Relaxed surfaces of Gd3CoNi (C2/m)

Miller indices refer to the conventional cell with roughly a = 13.4 Å, b = 3.8 Å, c = 9.5 Å, beta = 109.1°. A slab's termination, or an adsorbate's site, needn't be the most stable one. Unless it was free, the lattice is the bulk crystal's, which may come from another functional.

A (001) slab (2 Co, 6 Gd and 2 Ni atoms, net moment 44.1 μB), relaxed in RPBE:
10
Lattice="3.8124 0 0 -1.9062 6.7659 0 0 0 22.202" pbc="T T F"
Gd 1.906 0.773 7.852
Gd -0.001 4.042 8.075
Co 1.906 5.752 9.063
Ni 0 1.549 9.735
Gd 1.906 3.402 11.045
Gd 0 6.5 11.157
Ni 0 1.587 12.467
Co 0 4.15 13.139
Gd 1.907 5.861 14.127
Gd 1.906 2.364 14.35

A (001) slab with H added as an adsorbate (4 Co, 12 Gd, 1 H and 4 Ni atoms, net moment 87.9 μB), relaxed in RPBE with the first 12 atoms held:
21
Lattice="1.9062 6.7659 0 -7.6249 0 0 0 0 22.202" pbc="T T F"
Gd -5.719 0.773 6.602
Gd -1.906 0.773 6.602
Gd -3.813 4.042 6.825
Gd -0.001 4.042 6.825
Co -5.719 5.752 7.813
Co -1.907 5.752 7.813
Ni -3.812 1.549 8.485
Ni 0 1.549 8.485
Gd -5.719 3.402 9.795
Gd -1.906 3.402 9.795
Gd -3.812 6.5 9.907
Gd 0 6.5 9.907
Ni -3.809 1.595 11.208
Ni -0.004 1.601 11.214
Co -0.002 4.165 11.89
Co -3.811 4.185 12.075
Gd -5.731 5.887 12.896
Gd -1.896 5.902 12.889
Gd -5.706 2.388 13.106
Gd -1.921 2.4 13.117
H -3.82 4.13 13.705

A (001) slab with H added as an adsorbate (4 Co, 12 Gd, 1 H and 4 Ni atoms, net moment 87.7 μB), relaxed in RPBE with the first 12 atoms held:
21
Lattice="1.9062 6.7659 0 -7.6249 0 0 0 0 22.202" pbc="T T F"
Gd -5.719 0.773 6.602
Gd -1.906 0.773 6.602
Gd -3.813 4.042 6.825
Gd -0.001 4.042 6.825
Co -5.719 5.752 7.813
Co -1.907 5.752 7.813
Ni -3.812 1.549 8.485
Ni 0 1.549 8.485
Gd -5.719 3.402 9.795
Gd -1.906 3.402 9.795
Gd -3.812 6.5 9.907
Gd 0 6.5 9.907
Ni -3.793 1.582 11.207
Ni -0.019 1.601 11.218
Co -3.832 4.143 11.906
Co 0.013 4.173 11.851
Gd -5.818 5.944 12.933
Gd -1.806 5.916 12.929
Gd -1.917 2.342 13.131
Gd -5.709 2.419 13.064
H -1.916 0.213 14.118

A (001) slab with H added as an adsorbate (4 Co, 12 Gd, 1 H and 4 Ni atoms, net moment 87.7 μB), relaxed in RPBE with the first 12 atoms held:
21
Lattice="1.9062 6.7659 0 -7.6249 0 0 0 0 22.202" pbc="T T F"
Gd -5.719 0.773 6.602
Gd -1.906 0.773 6.602
Gd -3.813 4.042 6.825
Gd -0.001 4.042 6.825
Co -5.719 5.752 7.813
Co -1.907 5.752 7.813
Ni -3.812 1.549 8.485
Ni 0 1.549 8.485
Gd -5.719 3.402 9.795
Gd -1.906 3.402 9.795
Gd -3.812 6.5 9.907
Gd 0 6.5 9.907
Ni 0.006 1.611 11.115
Ni -3.817 1.608 11.255
Co -3.821 4.117 11.898
Co 0.012 4.15 11.868
Gd -1.916 5.822 12.833
Gd -5.705 5.924 12.917
Gd -5.842 2.321 13.146
Gd -1.782 2.298 13.136
H 0.004 1.15 14.267

A (001) slab with N added as an adsorbate (4 Co, 12 Gd, 1 N and 4 Ni atoms, net moment 87.6 μB), relaxed in RPBE with the first 12 atoms held:
21
Lattice="1.9062 6.7659 0 -7.6249 0 0 0 0 22.202" pbc="T T F"
Gd -5.719 0.773 6.602
Gd -1.906 0.773 6.602
Gd -3.813 4.042 6.825
Gd -0.001 4.042 6.825
Co -5.719 5.752 7.813
Co -1.907 5.752 7.813
Ni -3.812 1.549 8.485
Ni 0 1.549 8.485
Gd -5.719 3.402 9.795
Gd -1.906 3.402 9.795
Gd -3.812 6.5 9.907
Gd 0 6.5 9.907
Ni -3.822 1.554 11.144
Ni 0.017 1.604 11.246
Co 0.073 4.096 11.775
Co -3.891 4.184 11.759
Gd -5.713 5.845 12.812
Gd -1.909 5.72 12.973
N -3.828 1.125 13.175
Gd -1.957 2.256 13.2
Gd -5.642 2.356 13.248
